Relaxed point defects in BiInSe (Pnma)

Each is one defect in a periodic cell, named by the atoms that it adds and removes. Nearby atoms may have rearranged, and its site needn't be the most stable one. Unless it was free, the lattice is the bulk crystal's, which may come from another functional.

One Bi vacancy (Bi15In16Se16, charge +1), loosely relaxed in r2SCAN:
47
Lattice="0 8.4624 -5.2477 0 -8.4624 -5.2477 -17.2428 0 0" pbc="T T T"
In -2.89 -0.992 -9.691
Bi -7.987 1.055 -8.789
In -11.644 -1.04 -8.63
Se -3.066 -3.18 -8.074
Se -3.078 1.049 -7.944
Se -14.133 -1.064 -7.672
Se -14.131 3.19 -7.668
In -5.589 -3.185 -7.128
In -5.615 1.046 -7.114
In -5.6 5.289 -7.125
Bi -9.258 -5.293 -6.962
Bi -9.237 -1.046 -6.997
Bi -9.242 3.16 -7.006
Bi -0.623 -5.652 -6.186
Bi -0.593 -1.135 -6.11
Bi -0.574 3.297 -6.104
In -14.223 -3.198 -6.028
In -14.208 1.063 -6.011
In -14.204 5.32 -6.031
Se -5.495 3.177 -5.451
Se -5.417 -5.291 -5.435
Se -5.498 -1.077 -5.446
Se -5.371 7.393 -5.433
Se -11.757 -3.173 -5.062
Se -11.73 1.065 -5.074
Se -12.041 -7.404 -5.041
Se -11.747 5.293 -5.045
In -3.014 -1.077 -4.528
In -3.009 3.189 -4.538
In -2.956 -5.354 -4.419
Bi -16.609 -3.424 -4.402
Bi -16.583 1.071 -4.365
Bi -16.567 5.556 -4.377
Bi -8.014 -3.152 -3.504
Bi -8.027 1.058 -3.501
Bi -8.007 5.275 -3.504
In -11.647 -5.296 -3.395
In -11.643 -1.042 -3.39
In -11.65 3.162 -3.372
Se -3.165 1.059 -2.881
Se -3.085 -3.176 -2.822
Se -14.167 -1.082 -2.509
Se -14.176 3.176 -2.476
In -5.636 1.047 -1.84
Bi -9.267 -1.053 -1.715
Bi -0.491 -0.605 -0.907
In -14.559 1.026 -0.798

One Bi vacancy (Bi15In16Se16, charge +3), relaxed in r2SCAN:
47
Lattice="0 8.4624 -5.2477 0 -8.4624 -5.2477 -17.2428 0 0" pbc="T T T"
In -2.993 -1.054 -9.636
Bi -8.03 1.057 -8.749
In -11.612 -1.167 -8.533
Se -3.048 1.067 -8.003
Se -3.05 -3.285 -7.92
Se -14.141 -1.05 -7.754
Se -14.141 3.157 -7.76
In -5.627 1.063 -7.112
Bi -9.28 -5.288 -6.967
In -5.645 5.349 -6.95
In -5.642 -3.218 -6.949
Bi -9.188 -1.079 -6.939
Bi -9.191 3.195 -6.944
Bi -1.032 -4.919 -6.501
In -14.272 -3.138 -6.072
Bi -0.657 -0.968 -6.113
In -14.256 1.055 -6.059
Bi -0.65 3.08 -6.125
In -14.268 5.247 -6.082
Se -5.5 -1.035 -5.4
Se -5.499 3.164 -5.403
Se -5.505 -5.267 -5.217
Se -11.749 1.051 -5.166
Se -5.495 7.398 -5.217
Se -11.793 -3.213 -5.123
Se -11.794 5.321 -5.124
Se -11.561 -7.412 -4.899
Bi -16.715 -3.286 -4.521
In -3.045 -0.972 -4.463
In -3.042 3.105 -4.475
Bi -16.71 5.399 -4.531
In -3.006 -5.264 -4.38
Bi -16.587 1.059 -4.307
Bi -7.959 -3.142 -3.467
In -11.538 -1.087 -3.542
In -11.538 3.194 -3.548
Bi -7.956 5.261 -3.466
Bi -7.96 1.059 -3.429
In -11.611 -5.192 -3.292
Se -3.049 -3.044 -2.667
Se -3.2 1.069 -2.739
Se -14.118 -1.068 -2.538
Se -14.115 3.182 -2.536
Bi -9.278 -1.055 -1.716
In -5.658 1.064 -1.669
Bi -1.012 -1.42 -1.257
In -13.51 1.056 -1.242

One Bi vacancy (Bi15In16Se16, charge -1), relaxed in r2SCAN:
47
Lattice="0 8.4624 -5.2477 0 -8.4624 -5.2477 -17.2428 0 0" pbc="T T T"
In -2.933 -0.972 -9.78
Bi -8.032 1.059 -8.762
In -11.632 -1.022 -8.63
Se -3.115 -3.13 -8.096
Se -3.156 1.076 -7.999
Se -14.101 -1.055 -7.598
Se -14.098 3.137 -7.603
In -5.61 -3.164 -7.176
In -5.641 1.067 -7.105
In -5.626 5.305 -7.137
Bi -9.251 -5.295 -6.991
Bi -9.246 -1.063 -6.971
Bi -9.255 3.174 -6.976
Bi -0.684 -5.663 -6.077
Bi -0.541 -1.174 -6.068
Bi -0.523 3.354 -6.057
In -14.224 -3.237 -6.015
In -14.195 5.322 -6.035
In -14.211 1.042 -5.92
Se -5.517 -5.292 -5.504
Se -5.484 -1.078 -5.462
Se -5.462 7.431 -5.491
Se -5.47 3.204 -5.447
Se -11.857 -7.431 -5.053
Se -11.716 -3.259 -5.105
Se -11.716 5.325 -5.062
Se -11.722 1.048 -5.017
In -3.051 -5.324 -4.48
In -2.991 -1.085 -4.534
In -2.969 3.222 -4.516
Bi -16.585 -3.443 -4.319
Bi -16.62 1.076 -4.305
Bi -16.517 5.602 -4.299
Bi -8.055 1.058 -3.561
Bi -8.019 -3.183 -3.53
Bi -8.031 5.293 -3.533
In -11.636 -5.361 -3.403
In -11.613 -1.137 -3.408
In -11.663 3.202 -3.363
Se -3.168 1.061 -2.91
Se -3.139 -3.177 -2.841
Se -14.096 -1.193 -2.601
Se -14.155 3.217 -2.526
In -5.652 1.058 -1.94
Bi -9.238 -1.062 -1.743
Bi -0.448 -0.464 -0.793
In -14.562 0.958 -0.76

One In vacancy (Bi16In15Se16, charge +1), relaxed in r2SCAN:
47
Lattice="0 8.4624 -5.2477 0 -8.4624 -5.2477 -17.2428 0 0" pbc="T T T"
In -3.029 -1.067 -9.779
Bi -16.498 1.092 -9.48
Bi -8.129 1.063 -8.824
In -11.737 -1.162 -8.715
Se -3.242 1.053 -8.155
Se -3.118 -3.184 -8.089
Se -14.361 -1.295 -7.999
Se -14.356 3.415 -7.987
In -5.648 -3.173 -7.171
In -5.722 1.055 -7.178
In -5.65 5.284 -7.166
Bi -9.332 -5.281 -7.068
Bi -9.336 -1.067 -7.037
Bi -9.335 3.185 -7.032
In -14.093 -3.202 -6.194
In -14.097 5.334 -6.196
Bi -0.492 -5.186 -5.986
Bi -0.534 -0.506 -5.761
Bi -0.507 2.614 -5.729
Se -5.474 -1.051 -5.494
Se -5.466 3.159 -5.494
Se -5.502 -5.238 -5.439
Se -5.51 7.355 -5.437
Se -11.931 1.059 -5.329
Se -11.667 -3.116 -5.215
Se -11.666 5.24 -5.227
Se -11.694 -7.399 -5.033
In -3.022 -5.28 -4.518
In -3.076 -0.986 -4.383
In -3.066 3.085 -4.383
Bi -16.142 -3.258 -4.161
Bi -16.144 5.396 -4.163
Bi -8.05 -3.172 -3.563
In -11.584 -0.887 -3.642
Bi -8.053 1.065 -3.553
In -11.593 3.013 -3.648
Bi -8.048 5.293 -3.566
In -11.738 -5.179 -3.457
Bi -16.693 1.017 -3.33
Se -3.118 -3.165 -2.827
Se -3.247 1.05 -2.647
Se -14.097 -0.925 -2.496
Se -14.098 3.069 -2.495
Bi -9.324 -1.057 -1.815
In -5.771 1.058 -1.783
Bi -0.479 -1.116 -0.722
In -14.129 1.073 -0.682

One In vacancy (Bi16In15Se16, charge +3), loosely relaxed in r2SCAN:
47
Lattice="0 8.4624 -5.2477 0 -8.4624 -5.2477 -17.2428 0 0" pbc="T T T"
In -2.976 -1.002 -9.727
Bi -16.489 0.989 -9.544
In -11.867 -1.183 -8.714
Bi -8.255 0.901 -8.722
Se -3.32 1.116 -8.068
Se -3.02 -3.129 -8.014
Se -14.412 -1.317 -7.928
Se -14.392 3.313 -7.913
Bi -9.177 -5.118 -7.184
In -5.505 -3.146 -7.119
In -5.81 1.033 -7.15
Bi -9.346 3.25 -7.08
Bi -9.8 -0.742 -6.645
In -14.068 -3.343 -6.284
In -14.151 5.271 -6.128
Bi -0.548 -5.224 -5.946
Bi -0.675 2.758 -5.883
Bi -0.441 -0.324 -5.685
Se -5.489 -1.039 -5.45
Se -5.569 -5.213 -5.402
Se -11.806 0.865 -5.413
Se -5.574 3.301 -5.446
Se -5.476 7.41 -5.415
Se -11.679 -3.251 -5.189
Se -11.665 5.237 -5.236
Se -11.684 -7.456 -5.048
In -3.091 -5.267 -4.477
In -3.019 -0.91 -4.429
In -3.114 3.181 -4.326
Bi -16.042 -3.4 -4.173
Bi -16.251 5.398 -4.142
Bi -7.563 4.96 -3.939
In -11.425 2.982 -3.752
Bi -8.035 -3.125 -3.613
In -11.674 -1.078 -3.536
Bi -7.97 1.008 -3.549
In -11.809 -5.283 -3.434
Bi -16.699 1.493 -3.375
Se -3.099 -3.115 -2.856
Se -3.237 1.111 -2.656
Se -13.946 2.927 -2.632
Se -14.134 -1.046 -2.51
In -5.612 -3.045 -1.985
Bi -9.348 -1.043 -1.791
In -5.711 1.088 -1.75
Bi -0.511 -1.163 -0.79
In -14.118 0.982 -0.748

One In vacancy (Bi16In15Se16, charge -1), loosely relaxed in r2SCAN:
47
Lattice="0 8.4624 -5.2477 0 -8.4624 -5.2477 -17.2428 0 0" pbc="T T T"
In -3.005 -1.038 -9.833
Bi -16.511 1.063 -9.513
Bi -8.086 1.061 -8.781
In -11.757 -1.11 -8.565
Se -3.172 1.066 -8.155
Se -3.141 -3.123 -8.105
Se -14.202 -1.12 -7.731
Se -14.192 3.213 -7.736
In -5.654 -3.146 -7.193
In -5.653 1.068 -7.192
In -5.646 5.292 -7.21
Bi -9.316 -5.259 -7.003
Bi -9.303 -1.061 -6.992
Bi -9.289 3.186 -6.997
Bi -0.519 -5.281 -6.069
In -14.176 -3.16 -6.115
In -14.181 5.249 -6.117
Bi -0.377 -0.893 -5.82
Bi -0.418 3.019 -5.824
Se -5.495 -5.263 -5.52
Se -5.437 -1.039 -5.506
Se -5.447 3.186 -5.519
Se -5.492 7.397 -5.523
Se -11.729 1.051 -5.176
Se -11.716 -3.177 -5.095
Se -11.723 5.279 -5.094
Se -11.689 -7.414 -4.988
In -3.012 -5.289 -4.574
In -2.965 -1.078 -4.527
In -2.99 3.226 -4.505
Bi -16.433 -3.199 -4.277
Bi -16.45 5.307 -4.29
Bi -8.065 -3.173 -3.562
Bi -16.898 1.063 -3.608
Bi -8.136 1.066 -3.556
Bi -8.069 5.307 -3.551
In -11.634 -0.969 -3.523
In -11.636 3.071 -3.526
In -11.744 -5.254 -3.321
Se -3.131 -3.192 -2.868
Se -3.181 1.069 -2.869
Se -14.139 3.076 -2.453
Se -14.129 -0.983 -2.447
In -5.71 1.066 -1.939
Bi -9.309 -1.082 -1.76
Bi -0.507 -1.051 -0.835
In -14.137 1.048 -0.685

One In vacancy (Bi16In15Se16, charge -3), loosely relaxed in r2SCAN:
47
Lattice="0 8.4624 -5.2477 0 -8.4624 -5.2477 -17.2428 0 0" pbc="T T T"
In -2.982 -1.075 -9.673
Bi -16.495 1.058 -9.359
Bi -8.105 1.064 -8.735
In -11.732 -1.089 -8.509
Se -3.222 -3.215 -8.061
Se -3.211 1.059 -8.033
Se -14.196 -1.126 -7.7
Se -14.192 3.243 -7.698
In -5.693 -3.159 -7.079
In -5.716 1.062 -7.096
In -5.689 5.287 -7.085
Bi -9.296 -5.29 -6.937
Bi -9.297 -1.048 -6.902
Bi -9.295 3.169 -6.903
Bi -0.672 -1.153 -6.305
Bi -0.666 3.263 -6.314
In -14.182 -3.162 -6.059
In -14.184 5.283 -6.063
Bi -0.519 -5.315 -5.972
Bi -16.003 1.053 -5.755
Se -5.464 -5.289 -5.422
Se -5.498 -1.032 -5.411
Se -5.503 3.158 -5.416
Se -5.468 7.413 -5.423
Se -11.792 1.06 -5.111
Se -11.715 -3.149 -5.028
Se -11.719 5.274 -5.027
Se -11.72 -7.403 -4.933
In -2.957 -1.006 -4.491
In -2.961 3.129 -4.505
In -2.975 -5.267 -4.428
Bi -16.534 -3.084 -4.352
Bi -16.533 5.196 -4.35
Bi -8.09 -3.172 -3.476
In -11.62 -0.948 -3.452
Bi -8.066 1.067 -3.496
In -11.621 3.068 -3.453
Bi -8.09 5.304 -3.475
In -11.73 -5.252 -3.264
Se -3.213 -3.13 -2.807
Se -3.144 1.064 -2.779
Se -14.086 -0.995 -2.388
Se -14.083 3.116 -2.382
In -5.651 1.063 -1.865
Bi -9.295 -1.048 -1.689
Bi -0.527 -1.028 -0.717
In -14.196 1.056 -0.665

One In vacancy (Bi16In15Se16, charge -2, atomic moments summing to 0.6 μB), relaxed in r2SCAN:
47
Lattice="0 8.4624 -5.2477 0 -8.4624 -5.2477 -17.2428 0 0" pbc="T T T"
In -2.957 -1.054 -9.671
Bi -16.52 1.062 -9.441
Bi -8.07 1.063 -8.72
In -11.761 -1.103 -8.572
Se -3.173 -3.195 -8.037
Se -3.18 1.073 -8.022
Se -14.213 -1.119 -7.712
Se -14.215 3.206 -7.714
In -5.663 -3.155 -7.064
In -5.678 1.075 -7.069
In -5.663 5.311 -7.065
Bi -9.337 -5.282 -6.956
Bi -9.335 -1.049 -6.945
Bi -9.334 3.167 -6.944
Bi -0.631 -1.118 -6.227
Bi -0.633 3.235 -6.226
In -14.204 -3.178 -6.108
In -14.204 5.267 -6.113
Bi -0.539 -5.325 -6.028
Se -5.457 -5.261 -5.382
Se -5.462 -1.033 -5.398
Bi -15.952 1.055 -5.422
Se -5.461 3.184 -5.402
Se -5.458 7.42 -5.389
Se -11.86 1.044 -5.153
Se -11.741 -3.168 -5.066
Se -11.743 5.255 -5.068
Se -11.746 -7.417 -4.991
In -2.942 3.138 -4.45
In -2.951 -5.258 -4.419
Bi -16.523 -3.137 -4.369
In -2.939 -0.983 -4.449
Bi -16.52 5.25 -4.365
Bi -8.064 -3.172 -3.462
In -11.637 -0.96 -3.503
Bi -8.058 1.063 -3.46
In -11.64 3.047 -3.503
Bi -8.062 5.297 -3.464
In -11.76 -5.273 -3.322
Se -3.17 -3.115 -2.786
Se -3.159 1.075 -2.732
Se -14.109 -1.008 -2.431
Se -14.111 3.1 -2.432
In -5.669 1.084 -1.798
Bi -9.336 -1.058 -1.707
Bi -0.538 -1.016 -0.772
In -14.219 1.043 -0.718

One Se vacancy (Bi16In16Se15, charge +2), loosely relaxed in r2SCAN:
47
Lattice="0 8.4624 -5.2477 0 -8.4624 -5.2477 -17.2428 0 0" pbc="T T T"
Bi -16.695 1.049 -9.76
In -3.066 -1.055 -9.724
Bi -8.017 1.052 -8.791
In -11.557 -1.52 -8.165
Se -3.125 -3.179 -8.063
Se -3.116 1.062 -8.069
In -11.552 3.625 -8.122
Se -14.071 3.177 -7.653
Se -14.066 -1.087 -7.643
In -5.588 -3.2 -7.101
In -5.593 1.061 -7.141
In -5.589 5.324 -7.099
Bi -9.171 -5.338 -6.976
Bi -9.03 -1.076 -6.874
Bi -9.014 3.172 -6.864
Bi -0.751 -5.251 -6.201
Bi -0.62 -1.096 -6.132
Bi -0.622 3.207 -6.136
In -14.203 1.05 -5.98
In -14.272 -3.228 -5.928
In -14.293 5.325 -5.949
Se -5.489 -1.054 -5.467
Se -5.488 3.177 -5.464
Se -5.54 -5.305 -5.425
Se -5.539 7.428 -5.425
Se -11.694 1.051 -5.134
Se -11.739 -3.202 -5.002
Se -11.751 5.303 -5.043
In -3.066 -5.283 -4.482
In -3.013 -1.047 -4.492
In -3.012 3.172 -4.493
Bi -16.696 -3.232 -4.35
Bi -16.632 1.054 -4.402
Bi -16.701 5.338 -4.349
Bi -7.947 1.053 -3.564
Bi -7.965 -3.153 -3.506
Bi -7.959 5.263 -3.51
In -11.513 -0.995 -3.421
In -11.51 3.107 -3.438
Se -3.129 -3.161 -2.82
Se -3.107 1.062 -2.825
Se -14.035 -1.183 -2.573
Se -14.023 3.288 -2.564
In -5.591 1.062 -1.884
Bi -9.167 -1.017 -1.72
In -14.957 1.053 -1.543
Bi -0.757 -1.105 -0.953

One interstitial Bi atom (Bi17In16Se16, charge +1), loosely relaxed in r2SCAN:
49
Lattice="0 8.4624 -5.2477 0 -8.4624 -5.2477 -17.2428 0 0" pbc="T T T"
Bi -16.558 0.954 -9.736
Bi -8.068 1.079 -8.761
In -2.054 -1.357 -8.56
In -11.667 -1.017 -8.563
Se -3.258 -3.559 -7.725
Se -3.177 1.29 -7.706
Se -14.173 3.182 -7.68
Se -14.178 -1.026 -7.642
In -5.818 -3.231 -7.084
In -5.711 1.159 -7.082
In -5.704 5.376 -7.149
Bi -9.327 -5.241 -6.968
Bi -9.263 3.214 -6.975
Bi -9.273 -1.025 -6.938
Bi -0.712 3.259 -6.211
Bi -0.693 -5.318 -6.104
In -14.264 -3.163 -6.011
In -14.279 1.084 -5.974
In -14.177 5.292 -6.012
Bi -0.649 -1.038 -5.924
Se -5.267 7.496 -5.552
Se -5.669 -1.066 -5.499
Se -5.604 -5.342 -5.367
Se -5.654 3.324 -5.405
Se -11.794 -3.18 -5.068
Se -11.805 1.093 -5.052
Se -11.72 -7.38 -5.035
Se -11.746 5.331 -5.019
In -3.222 -1.148 -4.602
In -3.138 3.301 -4.64
Bi -16.711 5.425 -4.564
In -3.104 -5.28 -4.393
Bi -16.64 -3.261 -4.319
Bi -16.704 1.221 -4.34
Bi -8.068 -3.144 -3.56
Bi -8.207 1.111 -3.586
Bi -8.139 5.332 -3.552
In -11.655 -5.266 -3.36
In -11.591 -1.055 -3.402
In -11.692 3.201 -3.372
Se -3.497 1.071 -3.155
Se -3.199 -3.118 -2.828
Se -14.207 3.208 -2.481
Se -14.054 -1.047 -2.441
In -5.91 1.107 -1.885
Bi -9.246 -1.04 -1.725
Bi -0.019 -1.02 -1.534
In -14.141 1.109 -0.813
Bi -2.62 0.163 -0.492

One interstitial Bi atom (Bi17In16Se16, charge +3), loosely relaxed in r2SCAN:
49
Lattice="0 8.4624 -5.2477 0 -8.4624 -5.2477 -17.2428 0 0" pbc="T T T"
In -2.957 -1.031 -9.715
Bi -16.642 1.048 -9.557
In -11.764 -1.1 -8.664
Bi -7.922 0.684 -8.424
Se -3.107 -3.137 -8.051
Se -3.08 1.039 -7.967
Se -14.221 -1.087 -7.754
Se -14.133 3.17 -7.768
In -5.567 -3.094 -7.158
Bi -9.29 3.177 -7.025
In -5.474 1.062 -6.916
In -5.476 5.286 -6.918
Bi -9.543 -1.319 -6.773
Bi -0.549 -5.289 -6.138
Bi -0.615 -1.08 -6.147
In -14.342 1.045 -6.113
Bi -0.638 3.175 -6.144
In -14.343 5.298 -6.115
In -14.307 -3.123 -5.992
Se -5.201 -5.293 -5.6
Se -5.49 -1.102 -5.336
Se -5.523 3.175 -5.3
Se -5.492 7.447 -5.337
Se -11.802 1.031 -5.18
Se -11.804 5.316 -5.179
Se -11.761 -7.436 -5.093
Se -11.763 -3.148 -5.097
Bi -7.945 -5.299 -4.867
In -2.956 -1.085 -4.465
Bi -16.65 1.052 -4.366
In -2.965 3.176 -4.429
Bi -16.647 5.294 -4.365
In -2.781 -5.289 -4.321
Bi -16.644 -3.164 -4.313
In -12.096 3.175 -3.661
Bi -8.012 0.956 -3.513
Bi -8.024 5.374 -3.499
In -11.684 -5.294 -3.444
In -11.762 -1.02 -3.422
Bi -7.905 -2.799 -3.204
Se -3.102 1.024 -2.804
Se -3.08 -3.156 -2.722
Se -14.217 -1.032 -2.504
Se -14.322 3.17 -2.382
Bi -9.606 3.152 -2.165
In -5.56 0.969 -1.913
Bi -9.532 -0.818 -1.541
Bi -0.613 -1.031 -0.897
In -14.302 1.002 -0.74

One interstitial Bi atom (Bi17In16Se16, charge -1), relaxed in r2SCAN:
49
Lattice="0 8.4624 -5.2477 0 -8.4624 -5.2477 -17.2428 0 0" pbc="T T T"
In -2.927 -0.993 -9.778
Bi -16.695 1.033 -9.5
In -11.7 -1.185 -8.573
In -11.788 3.097 -8.495
Bi -8.338 0.693 -8.441
Se -2.992 -3.212 -8.239
Se -3.134 1.093 -8.067
Se -14.208 -1.132 -7.654
Se -14.283 3.099 -7.633
In -5.458 -3.191 -7.347
Bi -9.422 -4.977 -7.155
In -5.673 1.038 -7.229
Bi -9.412 3.11 -6.905
Bi -9.366 -1.737 -6.833
Bi -0.464 -5.315 -6.181
Bi -0.501 -1.079 -6.195
Bi -0.584 3.131 -6.21
In -14.31 0.972 -5.962
In -14.369 5.272 -6.012
In -14.283 -7.45 -5.852
In -14.357 -3.188 -5.9
Se -5.242 -1.137 -5.683
Se -5.174 -5.214 -5.6
Se -5.544 3.23 -5.632
Se -5.45 7.492 -5.328
Se -11.808 0.922 -5.053
Se -11.868 5.238 -5.124
Se -11.776 -7.427 -4.964
Se -11.938 -3.227 -4.86
In -3.045 3.141 -4.676
In -2.77 -5.274 -4.455
In -2.862 -1.062 -4.547
Bi -8.015 -4.984 -4.378
Bi -16.728 -3.189 -4.259
Bi -16.688 1.041 -4.311
Bi -16.73 5.268 -4.344
Bi -7.817 5.268 -3.784
Bi -7.686 -2.041 -3.733
In -11.913 3.113 -3.443
In -11.751 -1.088 -3.251
Bi -8.149 1.01 -3.294
Se -3.217 1.065 -2.944
Se -3.008 -3.134 -2.812
Se -14.254 -1.029 -2.374
Se -14.31 3.133 -2.319
In -5.53 -2.987 -1.931
In -5.641 1.046 -1.831
Bi -9.465 -1.082 -1.463
Bi -0.563 -1.026 -0.937

One interstitial Bi atom (Bi17In16Se16, charge -3), loosely relaxed in r2SCAN:
49
Lattice="0 8.4624 -5.2477 0 -8.4624 -5.2477 -17.2428 0 0" pbc="T T T"
In -2.911 -1.032 -9.76
Bi -16.778 1.054 -9.484
In -11.621 -1.101 -8.482
Bi -8.253 0.914 -8.374
In -11.733 3.17 -8.418
Se -3.019 -3.19 -8.112
Se -3.064 1.081 -8.104
Se -14.154 -1.092 -7.594
Se -14.256 3.175 -7.596
In -5.556 -3.123 -7.313
In -5.565 1.041 -7.193
In -5.526 5.302 -7.179
Bi -9.292 -1.574 -6.737
Bi -9.483 3.164 -6.634
Bi -0.42 -5.287 -6.21
Bi -0.533 -1.053 -6.171
Bi -0.543 3.178 -6.17
In -14.308 1.02 -5.932
In -14.305 5.32 -5.927
In -14.305 -7.457 -5.755
In -14.302 -3.133 -5.764
Se -5.59 -5.279 -5.668
Se -5.368 -1.127 -5.509
Se -5.421 3.165 -5.462
Se -5.368 7.455 -5.485
Bi -8.515 -5.192 -5.303
Se -11.856 1.057 -4.975
Se -11.847 5.296 -4.985
Se -11.775 -7.344 -4.901
Se -11.767 -3.25 -4.918
In -2.988 -5.291 -4.738
In -2.936 3.17 -4.557
In -2.913 -1.081 -4.531
Bi -16.691 1.059 -4.28
Bi -16.685 5.284 -4.272
Bi -16.771 -3.172 -4.244
Bi -7.785 5.709 -3.888
Bi -7.815 0.557 -3.843
In -11.657 -1.037 -3.26
Bi -8.23 -2.99 -3.05
In -11.998 3.181 -3.128
Se -3.039 -3.195 -2.863
Se -3.025 1.064 -2.868
Bi -9.079 3.153 -2.904
Se -14.175 -1.029 -2.341
Se -14.512 3.167 -2.196
In -5.564 1 -2.044
Bi -9.374 -0.582 -1.455
Bi -0.538 -1.058 -0.914

One interstitial In atom (Bi16In17Se16, charge +1), loosely relaxed in r2SCAN:
49
Lattice="0 8.4624 -5.2477 0 -8.4624 -5.2477 -17.2428 0 0" pbc="T T T"
In -2.941 -1.084 -9.777
Bi -16.702 1.055 -9.562
In -11.604 -1.114 -8.525
Bi -7.752 1.071 -8.185
Se -2.899 1.058 -8.113
Se -3.018 -3.116 -7.999
Se -14.096 -1.09 -7.663
Se -14.097 3.209 -7.658
In -5.493 -3.164 -7.074
In -5.492 5.282 -7.078
Bi -9.196 -1.215 -6.871
In -5.188 1.056 -6.864
Bi -9.204 3.344 -6.86
Bi -0.557 -5.273 -6.17
Bi -0.524 -1.057 -6.128
Bi -0.533 3.174 -6.124
In -14.248 -3.206 -5.995
In -14.267 1.057 -6.028
In -14.25 5.318 -5.986
In -9.166 -7.404 -5.479
Se -5.462 -5.308 -5.444
Se -5.462 7.421 -5.446
Se -5.359 -1.127 -5.317
Se -5.361 3.243 -5.318
Se -11.741 -3.226 -5.09
Se -11.745 1.057 -5.14
Se -11.742 5.35 -5.09
Se -11.887 -7.4 -4.881
In -2.941 -5.261 -4.533
In -2.847 -1.095 -4.4
In -2.852 3.213 -4.393
Bi -16.597 -3.193 -4.32
Bi -16.595 1.056 -4.306
Bi -16.603 5.302 -4.314
Bi -7.752 -3.394 -3.653
Bi -7.911 1.053 -3.708
Bi -7.744 5.505 -3.654
In -11.699 -1.064 -3.51
In -11.695 3.183 -3.515
In -11.606 -5.226 -3.279
Se -3.019 -3.23 -2.757
Se -3.07 1.056 -2.774
Se -14.11 -1.056 -2.455
Se -14.106 3.169 -2.458
Bi -9.194 -1.236 -2.089
Bi -9.186 3.347 -2.102
In -5.575 1.058 -1.923
Bi -0.558 -1.076 -0.92
In -14.355 1.057 -0.784

One interstitial In atom (Bi16In17Se16, charge +3), relaxed in r2SCAN:
49
Lattice="0 8.4624 -5.2477 0 -8.4624 -5.2477 -17.2428 0 0" pbc="T T T"
In -2.979 -1.072 -9.663
Bi -16.659 1.06 -9.568
Bi -7.759 0.755 -8.652
In -11.642 -1.096 -8.63
Se -3.094 -3.164 -7.965
Se -3.076 1.075 -8.029
Se -14.121 -1.084 -7.731
Se -14.322 3.189 -7.578
Bi -9.275 3.12 -7.167
In -5.538 -3.193 -7.017
In -5.569 5.263 -7.033
Bi -9.283 -1.195 -6.941
In -5.425 1.096 -6.925
Bi -0.615 -5.278 -6.122
Bi -0.636 -1.049 -6.104
Bi -0.62 3.185 -6.092
In -14.297 -3.137 -6.006
In -14.358 0.967 -5.995
In -14.357 5.386 -5.968
Se -5.536 -5.305 -5.38
Se -5.494 7.395 -5.363
Se -5.465 -1.066 -5.347
Se -5.494 3.194 -5.325
Se -11.807 1.008 -5.179
Se -11.793 5.32 -5.166
Se -11.81 -7.34 -4.953
In -9.367 -5.758 -5.003
Se -11.792 -3.214 -5.028
In -2.989 -5.273 -4.462
In -2.947 -1.059 -4.379
In -2.955 3.186 -4.39
Bi -16.648 -3.164 -4.324
Bi -16.682 1.053 -4.293
Bi -16.689 5.309 -4.279
Bi -7.758 0.756 -3.681
In -11.958 3.156 -3.649
Bi -7.764 5.484 -3.622
Bi -7.91 -3.102 -3.52
In -11.649 -1.049 -3.415
In -11.941 -5.214 -3.239
Se -3.132 -3.193 -2.752
Se -3.099 1.063 -2.724
Bi -9.249 3.114 -2.6
Se -14.118 -1.037 -2.466
Se -14.219 3.186 -2.426
Bi -9.26 -1.058 -1.764
In -5.556 1.056 -1.801
Bi -0.638 -1.058 -0.858
In -14.334 1.041 -0.797

One interstitial In atom (Bi16In17Se16, charge -1), relaxed in r2SCAN:
49
Lattice="0 8.4624 -5.2477 0 -8.4624 -5.2477 -17.2428 0 0" pbc="T T T"
In -2.925 -1.014 -9.797
Bi -16.615 1.035 -9.542
In -11.648 -1.087 -8.587
Bi -8.141 0.823 -8.504
Se -3.064 -3.148 -8.161
Se -3.112 1.039 -8.026
Se -14.173 -1.093 -7.719
Se -14.169 3.17 -7.708
In -5.547 -3.098 -7.247
In -5.6 1.044 -7.071
In -5.598 5.299 -7.073
Bi -9.342 3.176 -6.855
Bi -9.397 -1.243 -6.668
Bi -0.423 -5.289 -6.187
Bi -0.545 -1.089 -6.207
Bi -0.581 3.174 -6.204
In -14.325 1.023 -6.061
In -14.325 5.315 -6.06
In -14.257 -3.15 -5.961
Se -4.999 -5.291 -5.717
Se -5.437 -1.099 -5.434
Se -5.499 3.168 -5.414
Se -5.438 7.445 -5.436
Se -11.743 -3.212 -5.052
Se -11.807 1.007 -5.143
Se -11.808 5.332 -5.14
Se -11.735 -7.383 -5.041
In -7.613 -5.283 -4.932
In -2.963 3.172 -4.555
In -2.922 -1.097 -4.547
In -2.667 -5.288 -4.371
Bi -16.673 1.041 -4.355
Bi -16.676 5.299 -4.352
Bi -16.626 -3.155 -4.291
Bi -8.07 0.959 -3.491
In -11.951 3.167 -3.544
Bi -8.076 5.396 -3.478
In -11.655 -1.049 -3.356
In -11.659 -5.296 -3.336
Bi -8.144 -2.929 -3.26
Se -3.066 1.031 -2.906
Se -3.108 -3.155 -2.78
Se -14.172 -1.029 -2.47
Se -14.323 3.167 -2.389
In -5.551 0.983 -1.995
Bi -9.488 3.168 -1.987
Bi -9.407 -0.867 -1.438
Bi -0.544 -1.022 -0.956
In -14.246 1.022 -0.712
